Relaxed structures: BaMgLa2O5

In BaMgLa2O5, every Mg atom was replaced by Ca, Zn or Cd. Each began in the structure of BaMgLa2O5, and the atoms and the lattice relaxed within its symmetry.

BaMgLa2O5 (Immm), relaxed in OFR2 (VASP):
{"group": "Immm", "cell": {"a": 3.864, "b": 5.997, "c": 11.808}, "sites": [["Ba", "2a", 0, 0, 0], ["La", "4j", 0, 0.5, 0.2043], ["Mg", "2c", 0, 0, 0.5], ["O", "2d", 0, 0.5, 0], ["O", "8l", 0, 0.2416, 0.3585]]}

BaCaLa2O5 (Immm), unstable to distortion according to a learned potential, relaxed in PBEsol (our DFT code):
{"group": "Immm", "cell": {"a": 4.165, "b": 6.038, "c": 12.064}, "sites": [["Ba", "2a", 0, 0, 0], ["Ca", "2c", 0, 0, 0.5], ["La", "4j", 0, 0.5, 0.2068], ["O", "2d", 0, 0.5, 0], ["O", "8l", 0, 0.2452, 0.3493]]}

BaCaLa2O5 (Immm), unstable to distortion according to a learned potential, relaxed in OFR2 (VASP):
{"group": "Immm", "cell": {"a": 4.175, "b": 6.041, "c": 12.062}, "sites": [["Ba", "2a", 0, 0, 0], ["Ca", "2c", 0, 0, 0.5], ["La", "4j", 0, 0.5, 0.207], ["O", "2d", 0, 0.5, 0], ["O", "8l", 0, 0.2458, 0.3493]]}

BaCaLa2O5 (Immm), unstable to distortion according to a learned potential, relaxed in r2SCAN+D3(BJ)-ATM (our DFT code):
{"group": "Immm", "cell": {"a": 4.186, "b": 6.079, "c": 12.12}, "sites": [["Ba", "2a", 0, 0, 0], ["Ca", "2c", 0, 0, 0.5], ["La", "4j", 0, 0.5, 0.207], ["O", "2d", 0, 0.5, 0], ["O", "8l", 0, 0.2459, 0.3497]]}

BaZnLa2O5 (Immm), unstable to distortion according to a learned potential, relaxed in r2SCAN (our DFT code):
{"group": "Immm", "cell": {"a": 3.833, "b": 6.08, "c": 12.116}, "sites": [["Ba", "2a", 0, 0, 0], ["La", "4j", 0, 0.5, 0.2032], ["O", "2d", 0, 0.5, 0], ["O", "8l", 0, 0.246, 0.3557], ["Zn", "2c", 0, 0, 0.5]]}

BaZnLa2O5 (Immm), unstable to distortion according to a learned potential, relaxed in PBEsol (our DFT code):
{"group": "Immm", "cell": {"a": 3.81, "b": 6.023, "c": 12.023}, "sites": [["Ba", "2a", 0, 0, 0], ["La", "4j", 0, 0.5, 0.203], ["O", "2d", 0, 0.5, 0], ["O", "8l", 0, 0.2466, 0.3554], ["Zn", "2c", 0, 0, 0.5]]}

BaZnLa2O5 (Immm), unstable to distortion according to a learned potential, relaxed in OFR2 (VASP):
{"group": "Immm", "cell": {"a": 3.814, "b": 6.026, "c": 12.036}, "sites": [["Ba", "2a", 0, 0, 0], ["La", "4j", 0, 0.5, 0.2032], ["O", "2d", 0, 0.5, 0], ["O", "8l", 0, 0.247, 0.3553], ["Zn", "2c", 0, 0, 0.5]]}

BaZnLa2O5 (Immm), unstable to distortion according to a learned potential, relaxed in r2SCAN+D3(BJ)-ATM (our DFT code):
{"group": "Immm", "cell": {"a": 3.824, "b": 6.063, "c": 12.084}, "sites": [["Ba", "2a", 0, 0, 0], ["La", "4j", 0, 0.5, 0.2033], ["O", "2d", 0, 0.5, 0], ["O", "8l", 0, 0.2462, 0.3559], ["Zn", "2c", 0, 0, 0.5]]}

BaCdLa2O5 (Immm), unstable to distortion according to a learned potential, relaxed in PBEsol (our DFT code):
{"group": "Immm", "cell": {"a": 4.051, "b": 6.041, "c": 12.245}, "sites": [["Ba", "2a", 0, 0, 0], ["Cd", "2c", 0, 0, 0.5], ["La", "4j", 0, 0.5, 0.205], ["O", "2d", 0, 0.5, 0], ["O", "8l", 0, 0.2492, 0.3478]]}

BaCdLa2O5 (Immm), unstable to distortion according to a learned potential, relaxed in OFR2 (VASP):
{"group": "Immm", "cell": {"a": 4.074, "b": 6.042, "c": 12.238}, "sites": [["Ba", "2a", 0, 0, 0], ["Cd", "2c", 0, 0, 0.5], ["La", "4j", 0, 0.5, 0.2053], ["O", "2d", 0, 0.5, 0], ["O", "8l", 0, 0.2493, 0.3478]]}

BaCdLa2O5 (Immm), unstable to distortion according to a learned potential, relaxed in r2SCAN+D3(BJ)-ATM (our DFT code):
{"group": "Immm", "cell": {"a": 4.071, "b": 6.082, "c": 12.292}, "sites": [["Ba", "2a", 0, 0, 0], ["Cd", "2c", 0, 0, 0.5], ["La", "4j", 0, 0.5, 0.2054], ["O", "2d", 0, 0.5, 0], ["O", "8l", 0, 0.2493, 0.3485]]}

BaCdLa2O5 (Immm), held on the lattice of BaMgLa2O5, relaxed in r2SCAN (our DFT code):
{"group": "Immm", "cell": {"a": 3.889, "b": 6.054, "c": 11.904}, "sites": [["Ba", "2a", 0, 0, 0], ["Cd", "2c", 0, 0, 0.5], ["La", "4j", 0, 0.5, 0.2054], ["O", "2d", 0, 0.5, 0], ["O", "8l", 0, 0.2538, 0.3514]]}

BaCdLa2O5 (Immm), held on the lattice of BaMgLa2O5, relaxed in PBEsol (our DFT code):
{"group": "Immm", "cell": {"a": 3.867, "b": 5.998, "c": 11.826}, "sites": [["Ba", "2a", 0, 0, 0], ["Cd", "2c", 0, 0, 0.5], ["La", "4j", 0, 0.5, 0.2048], ["O", "2d", 0, 0.5, 0], ["O", "8l", 0, 0.2541, 0.351]]}

BaCdLa2O5 (Immm), held on the lattice of BaMgLa2O5, relaxed in OFR2 (VASP):
{"group": "Immm", "cell": {"a": 3.865, "b": 5.997, "c": 11.813}, "sites": [["Ba", "2a", 0, 0, 0], ["Cd", "2c", 0, 0, 0.5], ["La", "4j", 0, 0.5, 0.2051], ["O", "2d", 0, 0.5, 0], ["O", "8l", 0, 0.2548, 0.3511]]}

BaCdLa2O5 (Immm), held on the lattice of BaMgLa2O5, relaxed in r2SCAN+D3(BJ)-ATM (our DFT code):
{"group": "Immm", "cell": {"a": 3.879, "b": 6.035, "c": 11.873}, "sites": [["Ba", "2a", 0, 0, 0], ["Cd", "2c", 0, 0, 0.5], ["La", "4j", 0, 0.5, 0.2053], ["O", "2d", 0, 0.5, 0], ["O", "8l", 0, 0.2541, 0.3516]]}
